Relaxed structures: Y2FeGa6

The outermost plane of Ga on both faces of a (111) film of Y2FeGa6 was replaced by Al, Zn or In. The film has 27 atoms in its cell. They relaxed, at the in-plane lattice that an earlier step gave it.

A (111) film of Y2FeGa6, about 15 Å thick (on the ordered crystal's own axes), spin-polarized, relaxed in PBEsol:
27
Lattice="6.0559 0 0 -3.0279 5.2445 0 0 0 25.6414" pbc="T T F"
Ga 3.028 0.246 6.367
Ga 1.727 2.499 6.367
Ga 4.329 2.499 6.367
Y 0 0 6.745
Fe 0 3.496 7.726
Ga 0 1.588 9.231
Y 3.028 1.748 9.192
Ga -1.653 4.451 9.231
Ga 1.653 4.451 9.231
Ga 1.338 0.773 11.435
Ga 4.718 0.773 11.435
Ga 3.028 3.7 11.435
Y 0 3.496 11.617
Fe 3.028 1.748 12.821
Y 0 0 14.025
Ga -1.338 2.724 14.206
Ga 1.338 2.724 14.206
Ga 0 5.041 14.206
Y 3.028 1.748 16.449
Ga 0 1.909 16.411
Ga -1.375 4.29 16.411
Ga 1.375 4.29 16.411
Fe 0 0 17.915
Y 0 3.496 18.896
Ga 1.727 0.997 19.274
Ga 4.329 0.997 19.274
Ga 3.028 3.25 19.274

A (111) film of Y2FeGa6, about 15 Å thick (on the ordered crystal's own axes), with Al for the outermost Ga, spin-polarized, relaxed in PBEsol:
27
Lattice="6.0559 0 0 -3.0279 5.2445 0 0 0 25.9069" pbc="T T F"
Al 3.028 0.184 6.428
Al 1.673 2.53 6.428
Al 4.383 2.53 6.428
Y 0 0 6.905
Fe 0 3.496 7.918
Y 3.028 1.748 9.269
Ga 0 1.582 9.366
Ga -1.658 4.454 9.366
Ga 1.658 4.454 9.366
Ga 1.343 0.775 11.563
Ga 4.713 0.775 11.563
Ga 3.028 3.694 11.563
Y 0 3.496 11.745
Fe 3.028 1.748 12.953
Y 0 0 14.162
Ga -1.343 2.721 14.344
Ga 1.343 2.721 14.344
Ga 0 5.047 14.344
Ga 0 1.914 16.541
Ga -1.37 4.287 16.541
Ga 1.37 4.287 16.541
Y 3.028 1.748 16.638
Fe 0 0 17.989
Y 0 3.496 19.002
Al 1.673 0.966 19.479
Al 4.383 0.966 19.479
Al 3.028 3.312 19.479

A (111) film of Y2FeGa6, about 15 Å thick (on the ordered crystal's own axes), with Zn for the outermost Ga, spin-polarized, relaxed in PBEsol:
27
Lattice="6.0559 0 0 -3.0279 5.2445 0 0 0 25.9069" pbc="T T F"
Zn 3.028 0.222 6.568
Zn 1.706 2.511 6.568
Zn 4.35 2.511 6.568
Y 0 0 6.901
Fe 0 3.496 7.929
Y 3.028 1.748 9.24
Ga 0 1.578 9.374
Ga -1.661 4.455 9.374
Ga 1.661 4.455 9.374
Ga 1.35 0.779 11.566
Ga 4.706 0.779 11.566
Ga 3.028 3.686 11.566
Y 0 3.496 11.749
Fe 3.028 1.748 12.953
Y 0 0 14.158
Ga -1.35 2.717 14.341
Ga 1.35 2.717 14.341
Ga 0 5.055 14.341
Ga 0 1.918 16.533
Ga -1.367 4.286 16.533
Ga 1.367 4.286 16.533
Y 3.028 1.748 16.667
Fe 0 0 17.978
Y 0 3.496 19.006
Zn 1.706 0.985 19.339
Zn 4.35 0.985 19.339
Zn 3.028 3.275 19.339

A (111) film of Y2FeGa6, about 15 Å thick (on the ordered crystal's own axes), with In for the outermost Ga, spin-polarized, relaxed in PBEsol:
27
Lattice="6.0559 0 0 -3.0279 5.2445 0 0 0 25.9069" pbc="T T F"
In 3.028 0.061 6.028
In 1.567 2.592 6.028
In 4.489 2.592 6.028
Y 0 0 6.908
Fe 0 3.496 8.011
Y 3.028 1.748 9.176
Ga 0 1.56 9.382
Ga -1.677 4.464 9.382
Ga 1.677 4.464 9.382
Ga 1.353 0.781 11.558
Ga 4.703 0.781 11.558
Ga 3.028 3.682 11.558
Y 0 3.496 11.736
Fe 3.028 1.748 12.953
Y 0 0 14.171
Ga -1.353 2.715 14.349
Ga 1.353 2.715 14.349
Ga 0 5.059 14.349
Ga 0 1.936 16.525
Ga -1.351 4.277 16.525
Ga 1.351 4.277 16.525
Y 3.028 1.748 16.731
Fe 0 0 17.895
Y 0 3.496 18.999
In 1.567 0.905 19.879
In 4.489 0.905 19.879
In 3.028 3.435 19.879
